Relaxed structures: Sr(111) on HfN(110) (rock salt structure)

The metal film is strained to fit the substrate, and the learned potential PET-MAD placed it. DFT then relaxed the substrate's upper half and the film's two nearest planes, with the rest of the film rigid.

The interface (42 Hf, 42 N and 24 Sr atoms), relaxed in r2SCAN+rVV10:
108
Lattice="0 4.515 0 -22.3483 0 0 0 0 31.8347" pbc="T T F"
Hf -19.157 0.004 5.5
Hf -15.965 0.004 5.5
Hf -12.772 0.004 5.5
Hf -9.579 0.004 5.5
Hf -6.387 0.004 5.5
Hf -3.194 0.004 5.5
Hf -0.002 0.004 5.5
N -19.157 2.262 5.567
N -15.965 2.262 5.567
N -12.772 2.262 5.567
N -9.579 2.262 5.567
N -6.387 2.262 5.567
N -3.194 2.262 5.567
N -0.002 2.262 5.567
N -20.753 0.005 7.036
N -17.561 0.005 7.036
N -14.368 0.005 7.036
N -11.175 0.005 7.036
N -7.983 0.005 7.036
N -4.79 0.005 7.036
N -1.597 0.005 7.036
Hf -20.754 2.262 6.962
Hf -17.561 2.262 6.962
Hf -14.369 2.262 6.962
Hf -11.176 2.262 6.962
Hf -7.983 2.262 6.962
Hf -4.791 2.262 6.962
Hf -1.598 2.262 6.962
Hf -19.156 0 8.647
Hf -15.963 0 8.647
Hf -12.771 0 8.647
Hf -9.578 0 8.647
Hf -6.385 0 8.647
Hf -3.193 0 8.647
Hf 0 0 8.647
N -19.156 2.257 8.647
N -15.963 2.257 8.647
N -12.771 2.257 8.647
N -9.578 2.257 8.647
N -6.385 2.257 8.647
N -3.193 2.257 8.647
N 0 2.257 8.647
N -4.79 0.001 10.241
N -1.596 0.001 10.241
N -20.751 0.001 10.263
N -17.567 0.001 10.282
N -14.367 0.001 10.287
N -11.168 0.001 10.282
N -7.984 0.001 10.263
Hf -20.751 2.259 10.284
Hf -17.558 2.259 10.293
Hf -14.367 2.259 10.295
Hf -11.175 2.259 10.293
Hf -7.983 2.259 10.284
Hf -4.788 2.259 10.26
Hf -1.597 2.258 10.26
N -6.371 2.257 11.832
N -3.193 2.257 11.795
N -0.015 2.257 11.832
N -19.179 2.257 11.858
N -15.974 2.257 11.867
N -12.76 2.257 11.867
N -9.557 2.257 11.858
Hf -19.175 4.514 11.947
Hf -9.559 4.514 11.947
Hf -6.382 4.514 11.905
Hf -3.192 4.514 11.886
Hf -0.004 4.514 11.905
Hf -15.976 4.514 11.961
Hf -12.759 4.514 11.961
Hf -4.757 2.257 13.322
Hf -1.628 2.257 13.321
N -20.807 0 13.436
N -7.927 0 13.436
N -4.769 0 13.352
N -1.618 0 13.353
Hf -20.828 2.257 13.402
Hf -17.613 2.257 13.402
Hf -14.368 2.257 13.397
Hf -11.123 2.257 13.403
Hf -7.907 2.257 13.401
N -17.599 0 13.477
N -14.368 0 13.473
N -11.136 0 13.478
Sr -19.44 0 15.577
Sr -16.029 0 15.572
Sr -12.71 4.514 15.57
Sr -9.301 4.514 15.575
Sr -0.782 0 15.7
Sr -5.619 4.514 15.693
Sr -14.39 2.258 19.013
Sr -21.711 2.259 19.126
Sr -7.057 2.26 19.119
Sr -3.198 0.004 19.258
Sr -18.025 0.001 19.414
Sr -10.738 0.004 19.408
Sr -15.479 0.002 22.721
Sr -8.03 0.002 22.721
Sr -0.58 0.002 22.721
Sr -19.204 2.26 22.721
Sr -11.754 2.26 22.721
Sr -4.305 2.26 22.721
Sr -20.445 0.002 26.223
Sr -12.996 0.002 26.223
Sr -5.546 0.002 26.223
Sr -16.721 2.26 26.223
Sr -9.271 2.26 26.223
Sr -1.822 2.26 26.223

The strained film alone (24 Sr atoms), relaxed in r2SCAN+rVV10:
24
Lattice="0 4.515 0 -22.3483 0 0 0 0 31.8347" pbc="T T F"
Sr -13.087 0.032 15.905
Sr -5.649 0.023 15.897
Sr -20.64 0.053 15.904
Sr -1.971 2.239 15.902
Sr -16.86 2.31 15.903
Sr -9.313 2.282 15.881
Sr -10.53 0.005 19.243
Sr -18.011 0.025 19.263
Sr -3.082 0.026 19.266
Sr -21.723 2.301 19.276
Sr -14.284 2.267 19.264
Sr -6.792 2.28 19.272
Sr -15.479 0.002 22.721
Sr -8.03 0.002 22.721
Sr -0.58 0.002 22.721
Sr -19.204 2.26 22.721
Sr -11.754 2.26 22.721
Sr -4.305 2.26 22.721
Sr -20.445 0.002 26.223
Sr -12.996 0.002 26.223
Sr -5.546 0.002 26.223
Sr -16.721 2.26 26.223
Sr -9.271 2.26 26.223
Sr -1.822 2.26 26.223

The substrate's slab alone (42 Hf and 42 N atoms), relaxed in r2SCAN+rVV10:
84
Lattice="0 4.515 0 -22.3483 0 0 0 0 31.8347" pbc="T T F"
Hf -19.157 0.004 5.5
Hf -15.965 0.004 5.5
Hf -12.772 0.004 5.5
Hf -9.579 0.004 5.5
Hf -6.387 0.004 5.5
Hf -3.194 0.004 5.5
Hf -0.002 0.004 5.5
N -19.157 2.262 5.567
N -15.965 2.262 5.567
N -12.772 2.262 5.567
N -9.579 2.262 5.567
N -6.387 2.262 5.567
N -3.194 2.262 5.567
N -0.002 2.262 5.567
N -20.753 0.005 7.036
N -17.561 0.005 7.036
N -14.368 0.005 7.036
N -11.175 0.005 7.036
N -7.983 0.005 7.036
N -4.79 0.005 7.036
N -1.597 0.005 7.036
Hf -20.754 2.262 6.962
Hf -17.561 2.262 6.962
Hf -14.369 2.262 6.962
Hf -11.176 2.262 6.962
Hf -7.983 2.262 6.962
Hf -4.791 2.262 6.962
Hf -1.598 2.262 6.962
Hf -19.156 0 8.647
Hf -15.963 0 8.647
Hf -12.771 0 8.647
Hf -9.578 0 8.647
Hf -6.385 0 8.647
Hf -3.193 0 8.647
Hf 0 0 8.647
N -19.156 2.257 8.647
N -15.963 2.257 8.647
N -12.771 2.257 8.647
N -9.578 2.257 8.647
N -6.385 2.257 8.647
N -3.193 2.257 8.647
N 0 2.257 8.647
N -20.752 0.001 10.255
N -17.559 0.001 10.255
N -14.366 0.001 10.255
N -11.174 0.001 10.255
N -7.981 0.001 10.255
N -4.788 0.001 10.255
N -1.596 0.001 10.255
Hf -20.752 2.258 10.283
Hf -17.559 2.258 10.283
Hf -14.366 2.258 10.283
Hf -11.174 2.258 10.283
Hf -7.981 2.258 10.283
Hf -4.788 2.258 10.283
Hf -1.596 2.258 10.283
N -19.155 2.256 11.882
N -15.963 2.256 11.882
N -12.77 2.256 11.882
N -9.577 2.256 11.882
N -6.385 2.256 11.882
N -3.192 2.256 11.882
N 0.001 2.256 11.882
Hf -19.155 4.513 11.949
Hf -15.962 4.513 11.949
Hf -12.77 4.513 11.949
Hf -9.577 4.513 11.949
Hf -6.384 4.513 11.949
Hf -3.192 4.513 11.949
Hf 0.001 4.513 11.949
N -20.751 0 13.349
N -17.559 0 13.349
N -14.366 0 13.349
N -11.173 0 13.349
N -7.981 0 13.349
N -4.788 0 13.349
N -1.595 0 13.349
Hf -20.751 2.255 13.415
Hf -17.559 2.255 13.415
Hf -14.366 2.255 13.415
Hf -11.173 2.255 13.415
Hf -7.981 2.255 13.415
Hf -4.788 2.255 13.415
Hf -1.595 2.255 13.415

The strained film alone (24 Sr atoms), relaxed in r2SCAN+rVV10:
24
Lattice="0 4.515 0 -22.3483 0 0 0 0 31.8347" pbc="T T F"
Sr -16.409 1.428 15.609
Sr -8.96 1.428 15.609
Sr -1.51 1.428 15.609
Sr -20.134 3.686 15.609
Sr -12.684 3.686 15.609
Sr -5.235 3.686 15.609
Sr -21.346 1.422 19.037
Sr -13.897 1.422 19.038
Sr -6.447 1.422 19.038
Sr -17.621 3.679 19.038
Sr -10.172 3.679 19.038
Sr -2.723 3.679 19.038
Sr -18.685 1.426 22.515
Sr -11.235 1.426 22.515
Sr -3.786 1.426 22.515
Sr -14.96 3.684 22.515
Sr -7.511 3.684 22.515
Sr -0.061 3.684 22.515
Sr -16.202 1.426 26.017
Sr -8.752 1.426 26.017
Sr -1.303 1.426 26.017
Sr -19.926 3.684 26.017
Sr -12.477 3.684 26.017
Sr -5.027 3.684 26.017
